Relaxed structures from a DFT study of W on Mo's site at the 1/2⟨111⟩ screw dislocation in Mo (Im-3m)

They can include metastable forms and reference structures, such as a clean host or a free molecule. Learned potentials proposed many of the starting structures, and made any amorphous part.

The defect in the dipole's cell (Mo692W), relaxed in PBEsol with the first 510 atoms held:
693
Lattice="26.8772 -24.396 1.3538 26.8772 24.396 -1.3538 0 0 8.1315" pbc="T T T"
Mo 27.551 21.079 -1.038
Mo 14.741 12.197 -0.55
Mo 18.612 9.994 -0.378
Mo 18.611 14.401 -0.379
Mo 18.619 5.584 -0.28
Mo 22.465 7.778 -0.258
Mo 26.304 9.98 -0.275
Mo 22.466 12.197 -0.3
Mo 26.304 14.414 -0.275
Mo 22.464 16.616 -0.258
Mo 30.125 16.645 -0.294
Mo 30.104 3.303 -0.164
Mo 26.291 5.543 -0.197
Mo 26.291 18.851 -0.195
Mo 30.104 21.093 -0.162
Mo 18.591 1.157 -0.052
Mo 9.552 3.385 -0.087
Mo 22.445 3.35 -0.132
Mo 26.25 1.105 -0.048
Mo 26.25 23.29 -0.046
Mo 9.573 7.785 0.066
Mo 33.864 -3.379 0.217
Mo 18.54 -3.298 0.217
Mo 37.721 -1.165 0.218
Mo 14.756 -1.093 0.219
Mo 46.767 -3.369 0.291
Mo 13.46 5.582 0.335
Mo 13.452 9.99 0.295
Mo 42.921 -1.168 0.367
Mo 4.481 -1.073 0.375
Mo 50.574 -1.123 0.409
Mo 46.715 1.072 0.525
Mo 8.275 1.167 0.533
Mo 17.328 7.789 0.514
Mo 17.321 12.197 0.467
Mo 37.745 -9.991 0.606
Mo 37.737 -5.582 0.565
Mo 4.43 3.369 0.609
Mo 21.183 9.991 0.593
Mo 25.027 12.197 0.622
Mo 21.183 14.403 0.593
Mo 28.854 14.42 0.602
Mo 13.476 1.164 0.683
Mo 17.332 3.379 0.684
Mo 28.844 5.531 0.683
Mo 21.181 5.573 0.682
Mo 25.023 7.767 0.661
Mo 25.022 16.627 0.661
Mo 21.18 18.821 0.681
Mo 28.843 18.864 0.685
Mo 41.624 -7.786 0.834
Mo 10.882 -3.336 0.824
Mo 28.804 1.088 0.845
Mo 24.998 3.333 0.777
Mo 8.274 5.585 0.841
Mo 24.997 21.062 0.779
Mo 24.946 -1.106 0.948
Mo 21.143 1.14 0.86
Mo 28.752 -3.35 1.032
Mo 41.644 -3.385 0.987
Mo 32.605 -1.158 0.952
Mo 17.288 -1.068 1.019
Mo 24.905 -18.852 1.096
Mo 45.495 -5.585 1.072
Mo 24.905 -5.544 1.097
Mo 21.092 -3.304 1.065
Mo 12.16 3.405 1.129
Mo 12.16 7.783 1.13
Mo 32.578 -18.811 1.182
Mo 28.732 -16.617 1.158
Mo 24.893 -14.415 1.175
Mo 28.731 -12.198 1.2
Mo 24.893 -9.98 1.175
Mo 21.071 -7.75 1.196
Mo 28.732 -7.779 1.159
Mo 32.578 -5.584 1.18
Mo 49.321 -3.351 1.222
Mo 7.031 -1.067 1.238
Mo 32.585 -14.402 1.279
Mo 32.585 -9.994 1.279
Mo 36.428 -3.385 1.264
Mo 45.468 -1.158 1.301
Mo 16.033 9.992 1.327
Mo 16.033 14.403 1.326
Mo 36.455 -12.198 1.45
Mo 36.449 -7.785 1.418
Mo 13.438 -3.337 1.432
Mo 3.176 1.141 1.397
Mo 49.269 1.088 1.41
Mo 16.046 5.584 1.418
Mo 19.9 7.787 1.502
Mo 23.747 9.985 1.53
Mo 19.897 12.197 1.456
Mo 27.58 12.197 1.513
Mo 23.747 14.409 1.53
Mo 19.899 16.607 1.502
Mo 31.394 18.871 1.538
Mo 40.328 -9.991 1.648
Mo 10.846 1.166 1.581
Mo 6.988 3.379 1.576
Mo 19.891 3.368 1.649
Mo 23.737 5.558 1.61
Mo 27.576 7.757 1.552
Mo 27.576 16.637 1.553
Mo 23.736 18.836 1.611
Mo 40.336 -5.583 1.687
Mo 31.358 1.073 1.729
Mo 16.045 1.166 1.726
Mo 27.551 3.316 1.671
Mo 27.551 21.079 1.672
Mo 27.5 -23.273 1.845
Mo 27.5 -1.123 1.845
Mo 23.697 1.122 1.766
Mo 23.645 -21.079 1.938
Mo 44.204 -7.79 1.866
Mo 23.645 -3.317 1.94
Mo 35.151 -1.167 1.885
Mo 19.838 -1.074 1.882
Mo 10.861 5.582 1.923
Mo 27.46 -18.837 2
Mo 27.46 -5.559 2.001
Mo 31.305 -3.369 1.962
Mo 44.208 -3.379 2.035
Mo 5.78 -3.297 2.04
Mo 40.35 -1.167 2.029
Mo 9.564 -1.092 2.039
Mo 23.621 -16.638 2.058
Mo 31.297 -16.608 2.109
Mo 27.449 -14.409 2.081
Mo 23.616 -12.198 2.098
Mo 27.449 -9.986 2.081
Mo 23.62 -7.758 2.059
Mo 31.297 -7.788 2.109
Mo 19.802 -5.525 2.075
Mo 15.989 -3.308 2.129
Mo 31.3 -12.198 2.155
Mo 35.15 -5.585 2.193
Mo 1.927 -1.089 2.201
Mo 48.02 -1.142 2.214
Mo 14.747 7.785 2.193
Mo 14.741 12.197 2.161
Mo 35.164 -14.403 2.285
Mo 35.163 -9.993 2.284
Mo 51.823 1.105 2.303
Mo 5.729 1.157 2.31
Mo 14.768 3.384 2.347
Mo 18.612 9.994 2.332
Mo 18.611 14.401 2.332
Mo 47.969 3.303 2.419
Mo 18.619 5.584 2.431
Mo 26.304 9.98 2.436
Mo 22.466 12.197 2.411
Mo 26.304 14.414 2.436
Mo 30.125 16.645 2.417
Mo 39.037 -12.198 2.483
Mo 39.036 -7.784 2.481
Mo 39.037 -3.406 2.482
Mo 12.159 -1.109 2.486
Mo 30.104 3.303 2.546
Mo 26.291 5.543 2.514
Mo 22.465 7.778 2.452
Mo 22.464 16.616 2.452
Mo 26.291 18.851 2.515
Mo 30.104 21.093 2.549
Mo 9.552 3.385 2.624
Mo 22.445 3.35 2.579
Mo 26.25 1.105 2.663
Mo 18.591 1.157 2.659
Mo 26.25 23.29 2.665
Mo 26.199 -21.062 2.832
Mo 42.922 -5.586 2.769
Mo 8.331 -3.307 2.838
Mo 26.198 -3.333 2.834
Mo 22.392 -1.089 2.766
Mo 30.053 -1.141 2.751
Mo 9.573 7.785 2.777
Mo 22.353 -18.865 2.926
Mo 30.016 -18.822 2.929
Mo 26.174 -16.628 2.949
Mo 26.174 -7.768 2.95
Mo 30.016 -5.574 2.929
Mo 22.352 -5.531 2.928
Mo 33.864 -3.379 2.928
Mo 18.54 -3.298 2.928
Mo 37.721 -1.165 2.929
Mo 14.756 -1.093 2.93
Mo 30.013 -14.404 3.018
Mo 26.17 -12.198 2.989
Mo 22.342 -9.975 3.01
Mo 30.013 -9.992 3.018
Mo 46.767 -3.369 3.001
Mo 13.46 5.582 3.046
Mo 13.452 9.99 3.005
Mo 33.869 -16.606 3.099
Mo 33.875 -12.198 3.144
Mo 33.869 -7.79 3.097
Mo 42.921 -1.168 3.078
Mo 4.481 -1.073 3.086
Mo 50.574 -1.123 3.12
Mo 46.715 1.072 3.236
Mo 8.275 1.167 3.243
Mo 17.328 7.789 3.224
Mo 17.321 12.197 3.178
Mo 37.745 -14.406 3.317
Mo 37.745 -9.991 3.316
Mo 37.737 -5.582 3.276
Mo 4.43 3.369 3.32
Mo 21.183 9.991 3.303
Mo 25.027 12.197 3.332
Mo 21.183 14.403 3.303
Mo 28.854 14.42 3.313
Mo 13.476 1.164 3.394
Mo 17.332 3.379 3.394
Mo 28.844 5.531 3.393
Mo 21.181 5.573 3.393
Mo 25.023 7.767 3.371
Mo 25.022 16.627 3.372
Mo 21.18 18.821 3.392
Mo 28.844 18.864 3.396
Mo 41.624 -7.786 3.545
Mo 10.882 -3.336 3.535
Mo 24.998 3.333 3.488
Mo 24.997 21.062 3.489
Mo 21.143 1.14 3.571
Mo 28.804 1.088 3.556
Mo 8.274 5.585 3.552
Mo 28.753 -21.045 3.743
Mo 28.752 -3.35 3.743
Mo 41.644 -3.385 3.697
Mo 32.605 -1.158 3.663
Mo 17.288 -1.068 3.73
Mo 24.946 -1.106 3.658
Mo 24.905 -18.852 3.806
Mo 45.495 -5.585 3.782
Mo 24.905 -5.544 3.808
Mo 21.092 -3.304 3.775
Mo 12.16 3.405 3.839
Mo 12.16 7.783 3.84
Mo 32.578 -18.811 3.893
Mo 28.732 -16.617 3.869
Mo 24.893 -14.415 3.885
Mo 28.731 -12.198 3.911
Mo 24.893 -9.98 3.886
Mo 21.071 -7.75 3.906
Mo 28.732 -7.779 3.869
Mo 32.578 -5.584 3.891
Mo 49.321 -3.351 3.932
Mo 7.031 -1.067 3.949
Mo 32.585 -14.402 3.989
Mo 32.585 -9.994 3.989
Mo 36.429 -3.385 3.975
Mo 45.468 -1.158 4.011
Mo 16.033 9.992 4.037
Mo 16.033 14.403 4.036
Mo 36.449 -7.785 4.129
Mo 13.438 -3.337 4.143
Mo 3.176 1.141 4.108
Mo 49.269 1.088 4.12
Mo 16.046 5.584 4.129
Mo 36.455 -12.198 4.161
Mo 19.9 7.787 4.213
Mo 23.747 9.985 4.24
Mo 19.897 12.197 4.166
Mo 27.58 12.197 4.223
Mo 23.747 14.409 4.24
Mo 19.899 16.607 4.212
Mo 31.394 18.871 4.248
Mo 10.846 1.166 4.292
Mo 6.988 3.379 4.286
Mo 23.737 5.558 4.321
Mo 27.576 7.757 4.262
Mo 27.576 16.637 4.264
Mo 23.736 18.836 4.321
Mo 40.328 -9.991 4.359
Mo 40.336 -5.583 4.398
Mo 31.358 1.073 4.439
Mo 16.045 1.166 4.437
Mo 27.551 3.316 4.381
Mo 19.891 3.368 4.359
Mo 27.551 21.079 4.383
Mo 23.697 1.122 4.476
Mo 27.5 -23.273 4.556
Mo 23.645 -21.079 4.649
Mo 44.204 -7.79 4.576
Mo 35.151 -1.167 4.596
Mo 19.838 -1.074 4.593
Mo 27.5 -1.123 4.556
Mo 10.861 5.582 4.634
Mo 27.46 -18.837 4.71
Mo 27.46 -5.559 4.711
Mo 31.305 -3.369 4.673
Mo 44.209 -3.379 4.746
Mo 23.645 -3.317 4.651
Mo 40.351 -1.167 4.739
Mo 9.564 -1.092 4.749
Mo 23.621 -16.638 4.768
Mo 31.297 -16.608 4.82
Mo 27.449 -14.409 4.792
Mo 23.616 -12.198 4.809
Mo 27.449 -9.986 4.792
Mo 23.62 -7.758 4.77
Mo 31.297 -7.788 4.819
Mo 19.802 -5.525 4.785
Mo 5.78 -3.298 4.751
Mo 15.989 -3.308 4.839
Mo 31.3 -12.198 4.865
Mo 35.15 -5.585 4.903
Mo 1.927 -1.089 4.911
Mo 48.02 -1.142 4.924
Mo 14.747 7.785 4.903
Mo 14.741 12.197 4.871
Mo 35.164 -14.403 4.996
Mo 35.163 -9.993 4.995
Mo 51.823 1.105 5.013
Mo 5.729 1.157 5.021
Mo 18.612 9.994 5.043
Mo 18.611 14.401 5.042
Mo 47.969 3.303 5.129
Mo 14.768 3.384 5.058
Mo 18.619 5.584 5.141
Mo 26.304 9.98 5.146
Mo 22.466 12.197 5.121
Mo 26.304 14.414 5.146
Mo 30.125 16.645 5.127
Mo 39.037 -12.198 5.193
Mo 39.036 -7.784 5.192
Mo 39.037 -3.406 5.193
Mo 12.159 -1.109 5.196
Mo 26.291 5.543 5.224
Mo 22.465 7.778 5.163
Mo 22.464 16.616 5.163
Mo 26.291 18.851 5.226
Mo 30.104 3.303 5.257
Mo 9.552 3.385 5.334
Mo 22.445 3.35 5.289
Mo 30.104 21.093 5.259
Mo 26.25 1.105 5.373
Mo 18.591 1.157 5.369
Mo 26.25 23.29 5.375
Mo 26.199 -21.062 5.543
Mo 42.922 -5.586 5.48
Mo 8.331 -3.307 5.549
Mo 26.198 -3.333 5.544
Mo 22.392 -1.089 5.476
Mo 30.053 -1.141 5.462
Mo 9.573 7.785 5.487
Mo 22.353 -18.865 5.636
Mo 30.016 -18.822 5.64
Mo 30.016 -5.574 5.639
Mo 22.352 -5.531 5.639
Mo 33.864 -3.379 5.638
Mo 18.54 -3.298 5.638
Mo 37.721 -1.164 5.639
Mo 14.756 -1.093 5.64
Mo 26.174 -16.628 5.66
Mo 30.013 -14.404 5.729
Mo 26.17 -12.198 5.7
Mo 22.342 -9.975 5.72
Mo 30.013 -9.992 5.729
Mo 26.174 -7.768 5.661
Mo 46.767 -3.369 5.712
Mo 13.452 9.99 5.716
Mo 33.869 -16.606 5.809
Mo 33.869 -7.79 5.808
Mo 42.921 -1.168 5.788
Mo 4.481 -1.073 5.796
Mo 50.574 -1.123 5.83
Mo 13.46 5.582 5.756
Mo 33.875 -12.198 5.854
Mo 46.715 1.072 5.946
Mo 17.328 7.789 5.935
Mo 17.321 12.197 5.888
Mo 37.745 -14.406 6.027
Mo 37.745 -9.991 6.027
Mo 37.737 -5.582 5.986
Mo 8.275 1.167 5.954
Mo 4.43 3.369 6.03
Mo 21.183 9.991 6.014
Mo 25.027 12.197 6.043
Mo 21.183 14.403 6.014
Mo 28.854 14.42 6.024
Mo 13.476 1.164 6.105
Mo 17.332 3.379 6.105
Mo 28.844 5.531 6.104
Mo 21.181 5.573 6.103
Mo 25.023 7.767 6.082
Mo 25.022 16.627 6.083
Mo 21.18 18.821 6.103
Mo 28.844 18.864 6.107
Mo 10.882 -3.336 6.245
Mo 24.998 3.333 6.198
Mo 24.997 21.062 6.2
Mo 41.624 -7.786 6.255
Mo 21.143 1.14 6.281
Mo 28.804 1.088 6.266
Mo 8.274 5.585 6.262
Mo 41.644 -3.385 6.408
Mo 32.605 -1.158 6.374
Mo 17.288 -1.068 6.44
Mo 24.946 -1.106 6.369
Mo 28.753 -21.045 6.454
Mo 24.905 -18.852 6.517
Mo 45.495 -5.585 6.493
Mo 24.905 -5.544 6.518
Mo 28.752 -3.35 6.453
Mo 21.092 -3.304 6.486
Mo 32.578 -18.811 6.603
Mo 28.732 -16.617 6.579
Mo 24.893 -14.415 6.596
Mo 28.731 -12.198 6.621
Mo 24.893 -9.98 6.596
Mo 21.071 -7.75 6.617
Mo 28.732 -7.779 6.58
Mo 32.578 -5.584 6.601
Mo 49.321 -3.351 6.643
Mo 12.16 3.405 6.55
Mo 12.16 7.783 6.551
Mo 32.585 -14.402 6.7
Mo 32.585 -9.994 6.7
Mo 36.428 -3.385 6.685
Mo 45.468 -1.158 6.722
Mo 7.031 -1.067 6.659
Mo 16.033 9.992 6.748
Mo 16.033 14.403 6.747
Mo 36.449 -7.785 6.839
Mo 3.176 1.141 6.819
Mo 49.269 1.088 6.83
Mo 16.046 5.584 6.839
Mo 36.455 -12.198 6.871
Mo 13.438 -3.337 6.854
Mo 19.9 7.787 6.924
Mo 19.897 12.197 6.877
Mo 27.58 12.197 6.934
Mo 19.899 16.607 6.923
Mo 10.846 1.166 7.003
Mo 6.988 3.379 6.997
Mo 23.737 5.558 7.032
Mo 27.576 7.757 6.973
Mo 23.747 9.985 6.951
Mo 23.747 14.409 6.951
Mo 27.576 16.637 6.974
Mo 23.736 18.836 7.032
Mo 31.394 18.871 6.959
Mo 40.328 -9.991 7.069
Mo 40.336 -5.583 7.108
Mo 31.358 1.073 7.149
Mo 16.045 1.166 7.148
Mo 27.551 3.316 7.092
Mo 19.891 3.368 7.07
Mo 23.697 1.122 7.187
Mo 27.5 -23.273 7.266
Mo 44.204 -7.79 7.287
Mo 35.152 -1.167 7.306
Mo 19.838 -1.074 7.304
Mo 27.5 -1.123 7.266
Mo 10.861 5.582 7.345
Mo 23.645 -21.079 7.359
Mo 27.46 -18.837 7.421
Mo 27.46 -5.559 7.421
Mo 31.305 -3.369 7.383
Mo 23.645 -3.317 7.361
Mo 40.351 -1.167 7.449
Mo 23.621 -16.638 7.479
Mo 31.297 -16.608 7.53
Mo 27.449 -14.409 7.502
Mo 23.616 -12.198 7.519
Mo 27.449 -9.986 7.502
Mo 23.62 -7.758 7.48
Mo 31.297 -7.788 7.529
Mo 19.802 -5.525 7.496
Mo 44.209 -3.379 7.457
Mo 5.78 -3.297 7.462
Mo 15.989 -3.308 7.55
Mo 9.564 -1.092 7.46
Mo 31.3 -12.198 7.575
Mo 35.15 -5.585 7.614
Mo 1.927 -1.089 7.622
Mo 48.02 -1.142 7.634
Mo 14.747 7.785 7.614
Mo 35.164 -14.403 7.705
Mo 35.163 -9.993 7.705
Mo 51.823 1.105 7.724
Mo 5.729 1.157 7.732
Mo 47.969 3.303 7.84
Mo 14.768 3.384 7.769
Mo 39.037 -12.198 7.903
Mo 39.036 -7.784 7.902
Mo 39.037 -3.406 7.904
Mo 12.159 -1.109 7.907
Mo 42.922 -5.586 8.191
Mo 22.392 -1.089 8.187
Mo 30.053 -1.141 8.172
Mo 26.199 -21.062 8.253
Mo 22.353 -18.865 8.346
Mo 30.016 -5.574 8.349
Mo 22.352 -5.531 8.349
Mo 8.33 -3.307 8.26
Mo 26.198 -3.333 8.254
Mo 30.016 -18.822 8.35
Mo 26.174 -16.628 8.37
Mo 30.013 -14.404 8.439
Mo 26.17 -12.198 8.41
Mo 22.342 -9.975 8.43
Mo 30.013 -9.992 8.439
Mo 26.174 -7.768 8.371
Mo 33.869 -16.606 8.519
Mo 33.869 -7.79 8.518
Mo 33.875 -12.198 8.564
Mo 37.745 -14.406 8.737
Mo 28.753 -21.045 9.164
Mo 37.761 12.199 -0.619
Mo 33.943 9.977 -0.446
Mo 33.943 14.42 -0.445
Mo 30.125 7.75 -0.295
Mo 30.127 12.198 -0.337
Mo 44.131 5.527 -0.096
Mo 40.315 3.335 0.076
Mo 40.31 7.77 0.151
Mo 40.311 12.197 0.165
Mo 36.489 9.981 0.347
Mo 36.488 14.415 0.348
Mo 36.489 5.543 0.408
Mo 14.707 -5.545 0.492
Mo 32.671 7.75 0.537
Mo 32.671 12.198 0.494
Mo 32.671 16.646 0.538
Mo 28.854 9.975 0.602
Mo 10.886 -7.77 0.749
Mo 36.441 1.092 0.681
Mo 32.656 3.297 0.683
Mo 46.68 5.524 0.719
Mo 42.866 3.307 0.773
Mo 42.857 7.757 0.922
Mo 7.066 -5.527 0.996
Mo 39.038 1.108 1.124
Mo 39.036 5.554 1.128
Mo 39.038 9.986 1.129
Mo 21.072 -16.646 1.194
Mo 21.069 -12.198 1.237
Mo 17.255 -14.42 1.345
Mo 17.253 -9.977 1.345
Mo 17.253 -5.528 1.259
Mo 35.216 7.758 1.334
Mo 35.215 12.198 1.302
Mo 35.217 16.639 1.335
Mo 31.4 9.973 1.448
Mo 31.4 14.422 1.449
Mo 13.433 -7.77 1.506
Mo 35.207 3.307 1.482
Mo 31.394 5.524 1.536
Mo 41.633 1.091 1.572
Mo 45.417 3.296 1.57
Mo 9.613 -5.544 1.763
Mo 41.583 5.543 1.847
Mo 41.587 9.981 1.91
Mo 37.763 7.769 2.105
Mo 37.762 12.199 2.092
Mo 19.797 -14.423 2.162
Mo 19.797 -9.973 2.163
Mo 37.759 3.336 2.178
Mo 15.981 -12.198 2.309
Mo 15.98 -7.759 2.276
Mo 33.944 9.977 2.264
Mo 33.944 14.419 2.266
Mo 44.165 1.066 2.373
Mo 33.943 5.527 2.351
Mo 30.125 7.75 2.415
Mo 30.127 12.198 2.373
Mo 12.159 -9.986 2.482
Mo 12.16 -5.555 2.483
Mo 33.908 1.067 2.591
Mo 44.131 5.527 2.615
Mo 40.315 3.336 2.786
Mo 40.311 7.769 2.861
Mo 22.343 -14.42 3.008
Mo 18.525 -16.647 3.072
Mo 18.525 -12.198 3.116
Mo 18.525 -7.75 3.074
Mo 36.49 5.544 3.118
Mo 36.487 9.981 3.056
Mo 36.489 14.415 3.059
Mo 14.707 -5.544 3.203
Mo 32.671 7.749 3.247
Mo 32.672 12.198 3.205
Mo 32.671 16.646 3.249
Mo 14.708 -9.982 3.262
Mo 28.854 9.975 3.312
Mo 36.441 1.092 3.392
Mo 32.656 3.297 3.394
Mo 46.68 5.524 3.429
Mo 10.887 -7.77 3.459
Mo 42.866 3.307 3.483
Mo 42.857 7.757 3.632
Mo 7.066 -5.527 3.707
Mo 39.038 1.108 3.835
Mo 39.036 5.554 3.838
Mo 39.036 9.986 3.837
Mo 21.072 -16.646 3.904
Mo 21.069 -12.198 3.948
Mo 17.253 -5.528 3.97
Mo 35.216 7.758 4.044
Mo 35.215 12.198 4.012
Mo 35.217 16.638 4.045
Mo 17.253 -14.42 4.056
Mo 17.253 -9.977 4.056
Mo 13.434 -12.197 4.229
Mo 13.433 -7.771 4.216
Mo 35.207 3.307 4.192
Mo 31.394 5.524 4.246
Mo 31.399 9.973 4.158
Mo 31.4 14.422 4.159
Mo 41.633 1.091 4.283
Mo 45.417 3.297 4.281
Mo 9.613 -5.544 4.473
Mo 41.584 5.543 4.558
Mo 41.585 9.981 4.619
Mo 37.763 7.77 4.815
Mo 37.762 12.197 4.802
Mo 19.797 -14.423 4.872
Mo 19.797 -9.973 4.873
Mo 37.759 3.336 4.888
Mo 15.981 -12.198 5.019
Mo 15.98 -7.758 4.987
Mo 33.941 9.977 4.975
Mo 33.943 14.42 4.976
Mo 44.165 1.066 5.083
Mo 33.943 5.527 5.061
Mo 30.125 7.75 5.126
Mo 30.127 12.198 5.084
Mo 12.159 -9.986 5.192
Mo 12.161 -5.555 5.193
Mo 33.908 1.067 5.302
Mo 44.131 5.527 5.325
Mo 40.315 3.335 5.497
Mo 40.311 7.768 5.571
Mo 22.343 -14.42 5.719
Mo 18.525 -16.647 5.783
Mo 18.525 -12.198 5.827
Mo 18.525 -7.75 5.784
Mo 36.49 5.543 5.828
Mo 36.484 9.981 5.767
Mo 36.489 14.415 5.769
Mo 14.707 -5.545 5.913
Mo 32.671 12.198 5.915
Mo 14.708 -9.981 5.972
Mo 32.671 7.75 5.957
Mo 28.854 9.975 6.022
Mo 32.671 16.646 5.959
Mo 36.441 1.092 6.102
Mo 32.656 3.297 6.104
Mo 46.68 5.524 6.14
Mo 10.886 -7.77 6.17
Mo 42.866 3.307 6.194
Mo 42.859 7.757 6.343
Mo 7.066 -5.527 6.417
Mo 39.038 1.108 6.545
Mo 39.036 5.553 6.549
W 39.037 9.985 6.549
Mo 21.072 -16.646 6.615
Mo 21.069 -12.198 6.658
Mo 17.253 -5.528 6.68
Mo 35.213 12.199 6.723
Mo 17.254 -14.42 6.766
Mo 17.253 -9.977 6.766
Mo 35.215 7.757 6.755
Mo 35.217 16.638 6.755
Mo 13.435 -12.197 6.939
Mo 13.433 -7.77 6.927
Mo 35.207 3.307 6.902
Mo 31.399 9.973 6.869
Mo 31.4 14.422 6.87
Mo 41.633 1.091 6.993
Mo 45.417 3.297 6.992
Mo 31.394 5.524 6.957
Mo 9.613 -5.544 7.184
Mo 41.584 5.543 7.269
Mo 41.589 9.981 7.331
Mo 37.762 7.769 7.526
Mo 19.797 -14.423 7.583
Mo 19.797 -9.973 7.584
Mo 37.759 3.336 7.599
Mo 15.983 -12.197 7.729
Mo 15.98 -7.759 7.698
Mo 44.165 1.066 7.794
Mo 33.943 5.527 7.772
Mo 12.159 -9.985 7.903
Mo 12.16 -5.555 7.904
Mo 33.908 1.067 8.012
Mo 22.343 -14.42 8.429
Mo 18.526 -16.647 8.493
Mo 18.526 -12.198 8.537
Mo 18.525 -7.75 8.495
Mo 14.708 -9.982 8.683
